Relaxed structures from a DFT study of GaMe3 adsorbed on bare Cu2O(111)

They can include metastable forms and reference structures, such as a clean host or a free molecule. Learned potentials proposed many of the starting structures, and made any amorphous part.

A slab (C3Cu64GaH9O32), relaxed in r2SCAN+rVV10 with the first 48 atoms held:
109
Lattice="11.9648 0 0 -5.9824 10.3618 0 0 0 30" pbc="T T F"
O 3.5 1.739 5
O 9.482 1.739 5
O 0.509 6.92 5
O 6.491 6.92 5
Cu -1.04 2.603 5.627
Cu 4.942 2.603 5.627
Cu -4.031 7.784 5.627
Cu 1.951 7.784 5.627
Cu 3.378 0.077 5.687
Cu 9.361 0.077 5.687
Cu 2.124 2.662 5.716
Cu 8.107 2.662 5.716
Cu 0.387 5.258 5.687
Cu 6.369 5.258 5.687
Cu -0.867 7.843 5.716
Cu 5.116 7.843 5.716
O 0.505 3.472 6.111
O 6.487 3.472 6.111
O -2.486 8.653 6.111
O 3.496 8.653 6.111
Cu -2.011 4.684 6.224
Cu 3.971 4.684 6.224
Cu -5.002 9.865 6.224
Cu 0.98 9.865 6.224
O -0.15 0.395 7.472
O 5.833 0.395 7.472
O -3.141 5.576 7.472
O 2.841 5.576 7.472
Cu 0.05 3.676 7.914
Cu 6.032 3.676 7.914
Cu -2.941 8.857 7.914
Cu 3.041 8.857 7.914
Cu 1.334 1.229 8.211
Cu 4.325 1.218 8.158
Cu 7.316 1.229 8.211
Cu 10.307 1.218 8.158
Cu -1.658 6.41 8.211
Cu 1.334 6.399 8.158
Cu 4.325 6.41 8.211
Cu 7.316 6.399 8.158
Cu 2.772 3.872 8.253
Cu 8.754 3.872 8.253
Cu -0.219 9.053 8.253
Cu 5.763 9.053 8.253
O 2.842 2.11 8.836
O 8.824 2.11 8.836
O -0.149 7.291 8.836
O 5.833 7.291 8.836
O -0.321 3.629 9.736
O 5.766 3.914 9.744
O -3.23 9.128 9.729
O 2.83 8.922 9.762
Cu -1.726 4.685 10.322
Cu 4.177 4.678 10.32
Cu 1.329 9.884 10.277
Cu -1.706 9.992 10.348
Cu 5.814 2.19 10.424
Cu 1.169 4.478 10.442
Cu 7.273 4.808 10.352
Cu 2.719 7.18 10.399
Cu -3.176 7.408 10.419
Cu -0.266 1.932 10.494
Cu 4.3 9.753 10.549
Cu -4.719 9.886 10.549
Cu 8.663 1.828 10.642
Cu 2.954 2.116 10.662
Cu -0.206 7.008 10.662
Cu 5.928 7.31 10.669
O 5.832 0.434 10.971
O 2.619 5.441 11.04
O -3.167 5.657 10.994
O 11.718 0.276 11.341
Cu 0.049 9.572 12.405
O 8.475 1.479 12.458
O 3.062 2.181 12.499
Cu 8.862 4.491 12.473
O -0.28 6.627 12.487
O 6.048 7.321 12.512
Cu 1.303 2.746 12.624
Cu 3.672 5.502 12.615
Cu 3.14 0.352 12.778
Cu 10.034 2.388 12.819
Cu -0.49 4.835 12.843
Cu -4.329 8.236 12.755
Cu 7.251 2.757 12.941
Cu 4.556 3.167 12.922
Cu -1.582 7.873 12.864
Cu 4.319 7.86 12.886
Cu 2.534 10.038 12.871
Cu 6.061 5.541 12.983
Cu 1.258 7.545 12.957
Cu 11.779 0.164 13.22
O -0.344 3.098 13.419
O -2.839 9.025 13.407
O 2.731 8.38 13.566
O 6.048 3.877 13.66
H 6.396 9.066 14.866
Ga -0.176 1.956 15.094
C 5.761 9.943 15.063
H 2.382 1.732 15.29
H 4.743 9.612 15.281
H 9.267 1.604 15.501
H 1.882 3.418 15.505
C 1.627 2.381 15.738
H 9.753 3.25 15.934
C 10.052 2.2 15.972
H -5.778 10.337 15.996
H 1.674 2.259 16.823
H 10.113 1.901 17.021

A slab (C3Cu64GaH9O32), relaxed in r2SCAN+rVV10 with the first 48 atoms held:
109
Lattice="11.9648 0 0 -5.9824 10.3618 0 0 0 30" pbc="T T F"
O 3.5 1.739 5
O 9.482 1.739 5
O 0.509 6.92 5
O 6.491 6.92 5
Cu -1.04 2.603 5.627
Cu 4.942 2.603 5.627
Cu -4.031 7.784 5.627
Cu 1.951 7.784 5.627
Cu 3.378 0.077 5.687
Cu 9.361 0.077 5.687
Cu 2.124 2.662 5.716
Cu 8.107 2.662 5.716
Cu 0.387 5.258 5.687
Cu 6.369 5.258 5.687
Cu -0.867 7.843 5.716
Cu 5.116 7.843 5.716
O 0.505 3.472 6.111
O 6.487 3.472 6.111
O -2.486 8.653 6.111
O 3.496 8.653 6.111
Cu -2.011 4.684 6.224
Cu 3.971 4.684 6.224
Cu -5.002 9.865 6.224
Cu 0.98 9.865 6.224
O -0.15 0.395 7.472
O 5.833 0.395 7.472
O -3.141 5.576 7.472
O 2.841 5.576 7.472
Cu 0.05 3.676 7.914
Cu 6.032 3.676 7.914
Cu -2.941 8.857 7.914
Cu 3.041 8.857 7.914
Cu 1.334 1.229 8.211
Cu 4.325 1.218 8.158
Cu 7.316 1.229 8.211
Cu 10.307 1.218 8.158
Cu -1.658 6.41 8.211
Cu 1.334 6.399 8.158
Cu 4.325 6.41 8.211
Cu 7.316 6.399 8.158
Cu 2.772 3.872 8.253
Cu 8.754 3.872 8.253
Cu -0.219 9.053 8.253
Cu 5.763 9.053 8.253
O 2.842 2.11 8.836
O 8.824 2.11 8.836
O -0.149 7.291 8.836
O 5.833 7.291 8.836
O 5.74 3.896 9.742
O -3.305 8.968 9.738
O 2.718 9.102 9.728
O -0.188 3.629 9.758
Cu 1.246 4.68 10.305
Cu 7.329 4.704 10.297
Cu -1.783 9.911 10.256
Cu 5.706 2.183 10.439
Cu 4.236 4.782 10.36
Cu -3.187 7.235 10.386
Cu 2.721 7.375 10.399
Cu 1.228 9.984 10.386
Cu -0.215 1.932 10.538
Cu -1.638 4.546 10.451
Cu -4.788 9.76 10.531
Cu 4.231 9.862 10.496
Cu 2.786 1.829 10.658
Cu 8.701 2.21 10.656
Cu -0.176 7.056 10.665
Cu 5.697 7.188 10.659
O 5.678 0.438 11.021
O -3.096 5.506 11.037
O 2.711 5.633 10.988
O 11.702 0.235 11.323
Cu 2.606 4.422 12.437
Cu -0.639 9.61 12.444
O 2.835 1.415 12.473
O 8.558 2.306 12.488
O -0.133 6.772 12.504
O 5.495 7.099 12.49
Cu 8.514 0.466 12.636
Cu 7.856 5.362 12.638
Cu 3.982 8.155 12.59
Cu 10.296 2.843 12.81
Cu 1.192 7.998 12.843
Cu 1.36 2.423 12.931
Cu 4.151 2.616 12.943
Cu 6.962 3.086 12.947
Cu 0.047 4.972 12.872
Cu 7.179 7.726 12.915
Cu -3.095 9.981 12.895
Cu 5.442 5.323 12.98
Cu -1.719 7.57 12.996
Cu 11.341 0.034 13.177
O 2.559 9.112 13.313
O -0.077 3.304 13.536
O -3.232 8.324 13.606
O 5.413 3.662 13.671
H -5.113 10.315 14.883
Ga 3.658 9.532 14.998
C 11.775 0.201 15.059
H -0.288 1.268 15.271
H 8.875 1.604 15.343
H 4.965 7.33 15.317
H 3.222 7.046 15.441
H 7.558 0.472 15.692
C 4.028 7.735 15.705
C 8.63 0.645 15.804
H 5.567 10.015 15.982
H 4.1 7.765 16.795
H 8.853 0.718 16.871

A slab (C3Cu64GaH9O32), relaxed in r2SCAN+rVV10 with the first 48 atoms held:
109
Lattice="11.9648 0 0 -5.9824 10.3618 0 0 0 30" pbc="T T F"
O 3.5 1.739 5
O 9.482 1.739 5
O 0.509 6.92 5
O 6.491 6.92 5
Cu -1.04 2.603 5.627
Cu 4.942 2.603 5.627
Cu -4.031 7.784 5.627
Cu 1.951 7.784 5.627
Cu 3.378 0.077 5.687
Cu 9.361 0.077 5.687
Cu 2.124 2.662 5.716
Cu 8.107 2.662 5.716
Cu 0.387 5.258 5.687
Cu 6.369 5.258 5.687
Cu -0.867 7.843 5.716
Cu 5.116 7.843 5.716
O 0.505 3.472 6.111
O 6.487 3.472 6.111
O -2.486 8.653 6.111
O 3.496 8.653 6.111
Cu -2.011 4.684 6.224
Cu 3.971 4.684 6.224
Cu -5.002 9.865 6.224
Cu 0.98 9.865 6.224
O -0.15 0.395 7.472
O 5.833 0.395 7.472
O -3.141 5.576 7.472
O 2.841 5.576 7.472
Cu 0.05 3.676 7.914
Cu 6.032 3.676 7.914
Cu -2.941 8.857 7.914
Cu 3.041 8.857 7.914
Cu 1.334 1.229 8.211
Cu 4.325 1.218 8.158
Cu 7.316 1.229 8.211
Cu 10.307 1.218 8.158
Cu -1.658 6.41 8.211
Cu 1.334 6.399 8.158
Cu 4.325 6.41 8.211
Cu 7.316 6.399 8.158
Cu 2.772 3.872 8.253
Cu 8.754 3.872 8.253
Cu -0.219 9.053 8.253
Cu 5.763 9.053 8.253
O 2.842 2.11 8.836
O 8.824 2.11 8.836
O -0.149 7.291 8.836
O 5.833 7.291 8.836
O 5.705 3.793 9.739
O -0.183 3.894 9.743
O -3.262 9.026 9.73
O 2.773 8.867 9.76
Cu 7.238 4.708 10.27
Cu 1.271 9.818 10.295
Cu 4.24 9.842 10.341
Cu -4.738 9.97 10.328
Cu 5.716 2.058 10.394
Cu -0.207 2.168 10.421
Cu -1.68 4.755 10.4
Cu -3.225 7.314 10.429
Cu -1.737 9.819 10.441
Cu 4.223 4.596 10.523
Cu 1.319 4.697 10.492
Cu 2.812 7.169 10.536
Cu 2.812 1.94 10.658
Cu 8.921 1.898 10.67
Cu 5.783 6.979 10.658
Cu -0.157 7.372 10.659
O 5.769 0.325 11.037
O 11.674 0.427 11.011
O 8.744 5.568 11.005
O 2.792 5.475 11.316
Cu 8.468 4.375 12.434
Cu 5.851 9.532 12.416
O 9.089 1.599 12.509
O 2.716 1.772 12.487
O 5.819 6.51 12.464
O -0.152 7.452 12.497
Cu 1.231 2.866 12.593
Cu -0.198 5.61 12.621
Cu 0.665 10.304 12.675
Cu 4.401 2.464 12.819
Cu -1.566 2.84 12.838
Cu -1.835 8.142 12.785
Cu -3.474 10.325 12.805
Cu 6.002 4.716 12.888
Cu 7.215 7.63 12.901
Cu 7.472 2.311 13.033
Cu 4.431 7.624 12.968
Cu 1.508 8.043 13.021
Cu 3.101 10.197 13.044
Cu 2.611 5.17 13.175
O -0.151 3.894 13.303
O -3.414 8.658 13.491
O 5.938 3.046 13.583
O 3.086 8.537 13.744
H 3.85 5.91 14.887
Ga 0.885 4.346 15
C 3.148 5.073 15.034
H 3.723 4.161 15.209
H 2.032 2.055 15.258
H 0.279 6.826 15.382
H -1.166 5.807 15.472
H 0.326 1.967 15.718
C -0.108 5.87 15.741
C 1.228 2.58 15.777
H 2.644 5.348 15.969
H 1.507 2.672 16.829
H -0.038 5.865 16.831

A slab (C3Cu64GaH9O32), relaxed in r2SCAN+rVV10 with the first 48 atoms held:
109
Lattice="11.9648 0 0 -5.9824 10.3618 0 0 0 30" pbc="T T F"
O 3.5 1.739 5
O 9.482 1.739 5
O 0.509 6.92 5
O 6.491 6.92 5
Cu -1.04 2.603 5.627
Cu 4.942 2.603 5.627
Cu -4.031 7.784 5.627
Cu 1.951 7.784 5.627
Cu 3.378 0.077 5.687
Cu 9.361 0.077 5.687
Cu 2.124 2.662 5.716
Cu 8.107 2.662 5.716
Cu 0.387 5.258 5.687
Cu 6.369 5.258 5.687
Cu -0.867 7.843 5.716
Cu 5.116 7.843 5.716
O 0.505 3.472 6.111
O 6.487 3.472 6.111
O -2.486 8.653 6.111
O 3.496 8.653 6.111
Cu -2.011 4.684 6.224
Cu 3.971 4.684 6.224
Cu -5.002 9.865 6.224
Cu 0.98 9.865 6.224
O -0.15 0.395 7.472
O 5.833 0.395 7.472
O -3.141 5.576 7.472
O 2.841 5.576 7.472
Cu 0.05 3.676 7.914
Cu 6.032 3.676 7.914
Cu -2.941 8.857 7.914
Cu 3.041 8.857 7.914
Cu 1.334 1.229 8.211
Cu 4.325 1.218 8.158
Cu 7.316 1.229 8.211
Cu 10.307 1.218 8.158
Cu -1.658 6.41 8.211
Cu 1.334 6.399 8.158
Cu 4.325 6.41 8.211
Cu 7.316 6.399 8.158
Cu 2.772 3.872 8.253
Cu 8.754 3.872 8.253
Cu -0.219 9.053 8.253
Cu 5.763 9.053 8.253
O 2.842 2.11 8.836
O 8.824 2.11 8.836
O -0.149 7.291 8.836
O 5.833 7.291 8.836
O 5.708 3.891 9.736
O -3.26 8.945 9.744
O 2.699 9.101 9.725
O -0.185 3.681 9.753
Cu 1.259 4.711 10.307
Cu 7.298 4.683 10.299
Cu -1.76 9.909 10.278
Cu 4.221 4.787 10.379
Cu -3.175 7.211 10.393
Cu 2.701 7.379 10.409
Cu 1.215 9.988 10.39
Cu -0.196 1.971 10.476
Cu 5.686 2.184 10.45
Cu -1.658 4.546 10.453
Cu -4.744 9.764 10.491
Cu 4.224 9.863 10.474
Cu 2.785 1.837 10.661
Cu 8.669 2.176 10.658
Cu -0.218 7.036 10.661
Cu 5.662 7.242 10.663
O -3.129 5.479 11.038
O 2.713 5.647 11.03
O 5.679 0.447 11.056
O 11.735 0.265 11.218
O 2.82 1.456 12.485
O 8.504 2.26 12.491
Cu 2.507 4.444 12.479
O -0.214 6.731 12.495
O 5.452 7.204 12.498
Cu -0.662 9.642 12.5
Cu 7.811 5.426 12.63
Cu 3.894 8.193 12.616
Cu 8.436 0.419 12.671
Cu 10.245 2.807 12.795
Cu 4.129 2.679 12.924
Cu 6.929 3.118 12.906
Cu -0.02 4.935 12.883
Cu 7.152 7.791 12.911
Cu 1.1 7.961 12.853
Cu -3.133 10.03 12.931
Cu 11.327 0.216 13.038
Cu 1.316 2.405 12.966
Cu 5.414 5.419 12.962
Cu -1.771 7.585 12.992
O 2.449 9.074 13.367
O -0.14 3.266 13.553
O 5.394 3.746 13.619
O -3.261 8.367 13.621
H 10.408 0.733 14.523
H 5.299 9.399 14.481
C 4.705 10.151 15.055
H 3.854 6.839 15.289
Ga 2.902 9.234 15.377
H 7.524 1.057 15.459
H 2.116 6.796 15.621
H 0.485 10.017 15.677
C 3.047 7.326 15.848
C 7.44 0.08 15.945
H 11.31 0.097 15.896
H 3.252 7.182 16.911
H 7.438 0.249 17.024

A slab (C3Cu64GaH9O32), relaxed in r2SCAN+rVV10 with the first 48 atoms held:
109
Lattice="11.9648 0 0 -5.9824 10.3618 0 0 0 30" pbc="T T F"
O 3.5 1.739 5
O 9.482 1.739 5
O 0.509 6.92 5
O 6.491 6.92 5
Cu -1.04 2.603 5.627
Cu 4.942 2.603 5.627
Cu -4.031 7.784 5.627
Cu 1.951 7.784 5.627
Cu 3.378 0.077 5.687
Cu 9.361 0.077 5.687
Cu 2.124 2.662 5.716
Cu 8.107 2.662 5.716
Cu 0.387 5.258 5.687
Cu 6.369 5.258 5.687
Cu -0.867 7.843 5.716
Cu 5.116 7.843 5.716
O 0.505 3.472 6.111
O 6.487 3.472 6.111
O -2.486 8.653 6.111
O 3.496 8.653 6.111
Cu -2.011 4.684 6.224
Cu 3.971 4.684 6.224
Cu -5.002 9.865 6.224
Cu 0.98 9.865 6.224
O -0.15 0.395 7.472
O 5.833 0.395 7.472
O -3.141 5.576 7.472
O 2.841 5.576 7.472
Cu 0.05 3.676 7.914
Cu 6.032 3.676 7.914
Cu -2.941 8.857 7.914
Cu 3.041 8.857 7.914
Cu 1.334 1.229 8.211
Cu 4.325 1.218 8.158
Cu 7.316 1.229 8.211
Cu 10.307 1.218 8.158
Cu -1.658 6.41 8.211
Cu 1.334 6.399 8.158
Cu 4.325 6.41 8.211
Cu 7.316 6.399 8.158
Cu 2.772 3.872 8.253
Cu 8.754 3.872 8.253
Cu -0.219 9.053 8.253
Cu 5.763 9.053 8.253
O 2.842 2.11 8.836
O 8.824 2.11 8.836
O -0.149 7.291 8.836
O 5.833 7.291 8.836
O -0.235 3.8 9.73
O 5.691 3.79 9.733
O -3.256 8.873 9.735
O 2.743 9.02 9.727
Cu 1.264 4.75 10.269
Cu -4.688 9.928 10.274
Cu 1.23 9.929 10.311
Cu 4.249 9.917 10.347
Cu -0.243 2.091 10.434
Cu 5.693 2.066 10.431
Cu 7.199 4.644 10.401
Cu 4.257 4.754 10.39
Cu -3.259 7.151 10.438
Cu 2.792 7.298 10.405
Cu -1.779 9.782 10.384
Cu -1.729 4.589 10.454
Cu 2.772 1.817 10.669
Cu 8.681 1.85 10.659
Cu -0.204 7.043 10.676
Cu 5.798 7.1 10.735
O 5.664 0.332 11.057
O 11.749 0.371 11.064
O 8.737 5.414 11.116
O 2.749 5.574 11.063
Cu 5.929 9.219 12.172
Cu 5.708 5.429 12.433
Cu -0.018 9.378 12.387
O 2.755 1.459 12.508
O 8.514 1.564 12.483
Cu 2.33 4.383 12.476
O -0.194 6.664 12.514
Cu 7.011 2.656 12.624
Cu 7.13 7.336 12.748
Cu 4.42 7.487 12.651
Cu 2.596 10.065 12.749
Cu 10.116 2.47 12.766
Cu 4.133 2.661 12.818
Cu -3.349 9.975 12.791
Cu 1.2 2.362 12.923
Cu -0.161 4.845 12.862
Cu 8.326 5.04 12.873
Cu 1.386 7.538 12.896
Cu -1.763 7.589 12.855
O 5.586 3.697 13.283
O 2.92 8.361 13.318
O -3.348 8.265 13.392
O -0.322 3.153 13.464
O 7.902 4.651 14.623
Ga 6.109 4.016 15.159
H 7.118 1.68 15.335
H -2.172 4.869 15.448
H 4.066 5.528 15.392
H 5.543 6.496 15.392
C 8.762 5.184 15.634
H -3.25 6.278 15.648
C 5.093 5.574 15.767
C 6.393 2.241 15.931
H 5.458 1.675 15.953
H 8.458 4.8 16.613
H 5.046 5.634 16.856
H 6.77 2.297 16.953

A slab (C3Cu64GaH9O32), relaxed in r2SCAN+rVV10 with the first 48 atoms held:
109
Lattice="11.9648 0 0 -5.9824 10.3618 0 0 0 30" pbc="T T F"
O 3.5 1.739 5
O 9.482 1.739 5
O 0.509 6.92 5
O 6.491 6.92 5
Cu -1.04 2.603 5.627
Cu 4.942 2.603 5.627
Cu -4.031 7.784 5.627
Cu 1.951 7.784 5.627
Cu 3.378 0.077 5.687
Cu 9.361 0.077 5.687
Cu 2.124 2.662 5.716
Cu 8.107 2.662 5.716
Cu 0.387 5.258 5.687
Cu 6.369 5.258 5.687
Cu -0.867 7.843 5.716
Cu 5.116 7.843 5.716
O 0.505 3.472 6.111
O 6.487 3.472 6.111
O -2.486 8.653 6.111
O 3.496 8.653 6.111
Cu -2.011 4.684 6.224
Cu 3.971 4.684 6.224
Cu -5.002 9.865 6.224
Cu 0.98 9.865 6.224
O -0.15 0.395 7.472
O 5.833 0.395 7.472
O -3.141 5.576 7.472
O 2.841 5.576 7.472
Cu 0.05 3.676 7.914
Cu 6.032 3.676 7.914
Cu -2.941 8.857 7.914
Cu 3.041 8.857 7.914
Cu 1.334 1.229 8.211
Cu 4.325 1.218 8.158
Cu 7.316 1.229 8.211
Cu 10.307 1.218 8.158
Cu -1.658 6.41 8.211
Cu 1.334 6.399 8.158
Cu 4.325 6.41 8.211
Cu 7.316 6.399 8.158
Cu 2.772 3.872 8.253
Cu 8.754 3.872 8.253
Cu -0.219 9.053 8.253
Cu 5.763 9.053 8.253
O 2.842 2.11 8.836
O 8.824 2.11 8.836
O -0.149 7.291 8.836
O 5.833 7.291 8.836
O 5.743 3.949 9.729
O 2.671 8.811 9.736
O -3.208 9.095 9.744
O -0.161 3.742 9.762
Cu -1.663 4.703 10.276
Cu 7.267 4.811 10.349
Cu -4.797 9.859 10.321
Cu 1.266 9.866 10.323
Cu -0.272 2 10.399
Cu 5.798 2.228 10.418
Cu -3.16 7.371 10.424
Cu 4.16 9.661 10.442
Cu -1.701 9.99 10.35
Cu 4.253 4.707 10.548
Cu 2.725 7.113 10.494
Cu 1.309 4.572 10.551
Cu -0.313 7.007 10.641
Cu 8.77 1.83 10.662
Cu 2.937 2.129 10.669
Cu 5.943 7.3 10.663
O 11.593 0.261 11.04
O 5.806 0.477 10.992
O -3.143 5.615 10.971
O 2.744 5.458 11.343
Cu 9.029 4.396 12.408
O 8.7 1.454 12.488
O 3.061 2.139 12.512
O -0.504 6.659 12.456
O 6.047 7.368 12.5
Cu -0.12 9.675 12.473
Cu 0.681 0.326 12.614
Cu 4.286 7.928 12.625
Cu 4.648 3.055 12.751
Cu 6.126 5.538 12.779
Cu 1.053 7.572 12.815
Cu 2.499 10.024 12.839
Cu 1.335 2.681 12.89
Cu 7.396 2.698 12.864
Cu -0.455 4.858 12.875
Cu -1.726 7.938 12.943
Cu -4.422 8.35 12.923
Cu 3.071 0.359 12.984
Cu 10.239 2.369 12.96
Cu 2.849 5.364 13.221
O 6.136 3.848 13.404
O 2.637 8.287 13.413
O -0.252 3.202 13.571
O -2.929 9.057 13.662
H 3.556 3.956 14.882
C 2.856 4.783 15.066
Ga 2.812 7.155 15.094
H 1.857 4.383 15.262
H 5.376 7.03 15.313
H 0.305 6.703 15.486
H 4.807 8.695 15.521
C 4.592 7.649 15.754
H 0.711 8.378 15.887
H 3.226 5.202 16.011
C 1.057 7.344 15.95
H 4.636 7.531 16.84
H 1.122 7.071 17.006

A slab (C3Cu64GaH9O32), relaxed in r2SCAN+rVV10 with the first 48 atoms held:
109
Lattice="11.9648 0 0 -5.9824 10.3618 0 0 0 30" pbc="T T F"
O 3.5 1.739 5
O 9.482 1.739 5
O 0.509 6.92 5
O 6.491 6.92 5
Cu -1.04 2.603 5.627
Cu 4.942 2.603 5.627
Cu -4.031 7.784 5.627
Cu 1.951 7.784 5.627
Cu 3.378 0.077 5.687
Cu 9.361 0.077 5.687
Cu 2.124 2.662 5.716
Cu 8.107 2.662 5.716
Cu 0.387 5.258 5.687
Cu 6.369 5.258 5.687
Cu -0.867 7.843 5.716
Cu 5.116 7.843 5.716
O 0.505 3.472 6.111
O 6.487 3.472 6.111
O -2.486 8.653 6.111
O 3.496 8.653 6.111
Cu -2.011 4.684 6.224
Cu 3.971 4.684 6.224
Cu -5.002 9.865 6.224
Cu 0.98 9.865 6.224
O -0.15 0.395 7.472
O 5.833 0.395 7.472
O -3.141 5.576 7.472
O 2.841 5.576 7.472
Cu 0.05 3.676 7.914
Cu 6.032 3.676 7.914
Cu -2.941 8.857 7.914
Cu 3.041 8.857 7.914
Cu 1.334 1.229 8.211
Cu 4.325 1.218 8.158
Cu 7.316 1.229 8.211
Cu 10.307 1.218 8.158
Cu -1.658 6.41 8.211
Cu 1.334 6.399 8.158
Cu 4.325 6.41 8.211
Cu 7.316 6.399 8.158
Cu 2.772 3.872 8.253
Cu 8.754 3.872 8.253
Cu -0.219 9.053 8.253
Cu 5.763 9.053 8.253
O 2.842 2.11 8.836
O 8.824 2.11 8.836
O -0.149 7.291 8.836
O 5.833 7.291 8.836
O -0.317 3.63 9.737
O 5.769 3.915 9.744
O -3.235 9.129 9.73
O 2.827 8.921 9.762
Cu -1.724 4.687 10.318
Cu 4.179 4.681 10.318
Cu 1.328 9.883 10.278
Cu -1.708 9.99 10.348
Cu 5.818 2.191 10.422
Cu 1.172 4.48 10.441
Cu 7.275 4.81 10.352
Cu 2.72 7.179 10.401
Cu -3.179 7.41 10.422
Cu -0.267 1.931 10.493
Cu -4.726 9.888 10.549
Cu 8.669 1.825 10.643
Cu 4.297 9.748 10.552
Cu 2.967 2.117 10.661
Cu -0.213 7.01 10.661
Cu 5.922 7.308 10.669
O 5.83 0.434 10.969
O 2.622 5.441 11.043
O -3.165 5.658 10.995
O 11.71 0.276 11.345
Cu 0.042 9.576 12.407
O 8.492 1.471 12.459
O 3.085 2.182 12.498
Cu 8.875 4.481 12.465
O -0.295 6.632 12.486
O 6.037 7.316 12.512
Cu 1.327 2.749 12.622
Cu 3.673 5.479 12.62
Cu 3.146 0.352 12.778
Cu 10.054 2.381 12.811
Cu -0.484 4.837 12.837
Cu -4.351 8.243 12.764
Cu 7.269 2.749 12.945
Cu 4.579 3.162 12.929
Cu 4.302 7.846 12.874
Cu -1.596 7.878 12.866
Cu 2.533 10.032 12.876
Cu 6.064 5.537 12.986
Cu 1.244 7.546 12.957
Cu -0.093 0.182 13.22
O -0.323 3.1 13.404
O -2.855 9.027 13.411
O 2.721 8.371 13.565
O 6.071 3.873 13.664
H 5.463 9.075 14.923
Ga -0.164 1.972 15.091
C 6.074 9.98 15.061
H -4.841 9.699 15.181
H 2.397 1.841 15.305
H 9.295 1.515 15.512
H 1.826 3.494 15.584
C 1.613 2.439 15.774
H 9.675 3.224 15.777
C 10.037 2.204 15.923
H 5.725 10.355 16.032
H 1.659 2.274 16.853
H 10.101 2.02 16.999

A slab (C3Cu64GaH9O32), relaxed in r2SCAN+rVV10 with the first 48 atoms held:
109
Lattice="11.9648 0 0 -5.9824 10.3618 0 0 0 30" pbc="T T F"
O 3.5 1.739 5
O 9.482 1.739 5
O 0.509 6.92 5
O 6.491 6.92 5
Cu -1.04 2.603 5.627
Cu 4.942 2.603 5.627
Cu -4.031 7.784 5.627
Cu 1.951 7.784 5.627
Cu 3.378 0.077 5.687
Cu 9.361 0.077 5.687
Cu 2.124 2.662 5.716
Cu 8.107 2.662 5.716
Cu 0.387 5.258 5.687
Cu 6.369 5.258 5.687
Cu -0.867 7.843 5.716
Cu 5.116 7.843 5.716
O 0.505 3.472 6.111
O 6.487 3.472 6.111
O -2.486 8.653 6.111
O 3.496 8.653 6.111
Cu -2.011 4.684 6.224
Cu 3.971 4.684 6.224
Cu -5.002 9.865 6.224
Cu 0.98 9.865 6.224
O -0.15 0.395 7.472
O 5.833 0.395 7.472
O -3.141 5.576 7.472
O 2.841 5.576 7.472
Cu 0.05 3.676 7.914
Cu 6.032 3.676 7.914
Cu -2.941 8.857 7.914
Cu 3.041 8.857 7.914
Cu 1.334 1.229 8.211
Cu 4.325 1.218 8.158
Cu 7.316 1.229 8.211
Cu 10.307 1.218 8.158
Cu -1.658 6.41 8.211
Cu 1.334 6.399 8.158
Cu 4.325 6.41 8.211
Cu 7.316 6.399 8.158
Cu 2.772 3.872 8.253
Cu 8.754 3.872 8.253
Cu -0.219 9.053 8.253
Cu 5.763 9.053 8.253
O 2.842 2.11 8.836
O 8.824 2.11 8.836
O -0.149 7.291 8.836
O 5.833 7.291 8.836
O -0.3 3.624 9.742
O 5.745 3.893 9.743
O -3.21 9.1 9.736
O 2.82 8.96 9.758
Cu -1.709 4.689 10.311
Cu 4.17 4.705 10.314
Cu 7.264 4.771 10.349
Cu 1.315 9.918 10.274
Cu 5.802 2.178 10.439
Cu 1.17 4.522 10.433
Cu 2.73 7.22 10.395
Cu -3.179 7.37 10.402
Cu -1.703 9.974 10.375
Cu -0.244 1.932 10.536
Cu 4.318 9.744 10.541
Cu -4.711 9.869 10.508
Cu 8.771 1.817 10.656
Cu 2.864 2.204 10.66
Cu -0.232 7.044 10.663
Cu 5.854 7.189 10.662
O 5.809 0.433 11.021
O 2.619 5.49 11.041
O -3.181 5.627 10.99
O 11.748 0.24 11.333
Cu 8.895 4.404 12.431
Cu 0.157 9.596 12.441
O 8.659 1.403 12.469
O 2.931 2.288 12.497
O -0.338 6.749 12.497
O 5.98 7.09 12.497
Cu 2.973 0.447 12.635
Cu -4.464 8.138 12.591
Cu 3.614 5.343 12.655
Cu 1.196 2.829 12.814
Cu -1.664 7.974 12.831
Cu 10.133 2.407 12.94
Cu 7.342 2.603 12.932
Cu 4.528 3.072 12.949
Cu -0.519 4.951 12.876
Cu 4.295 7.712 12.917
Cu 2.614 9.971 12.901
Cu 6.036 5.312 12.977
Cu 1.24 7.557 13.003
Cu 0.161 0.019 13.182
O -3.03 9.088 13.3
O -0.394 3.286 13.548
O 2.747 8.315 13.618
O 6.081 3.649 13.662
H 4.657 10.261 14.896
Ga -4.12 9.5 14.995
C 11.694 0.165 15.067
H -0.189 1.234 15.277
H 2.647 1.565 15.349
H 6.519 7.312 15.332
H -3.703 7 15.381
H 3.956 0.42 15.685
C 7.477 7.697 15.688
C 2.886 0.602 15.803
H 5.951 9.987 15.991
H 7.451 7.709 16.781
H 2.669 0.67 16.872
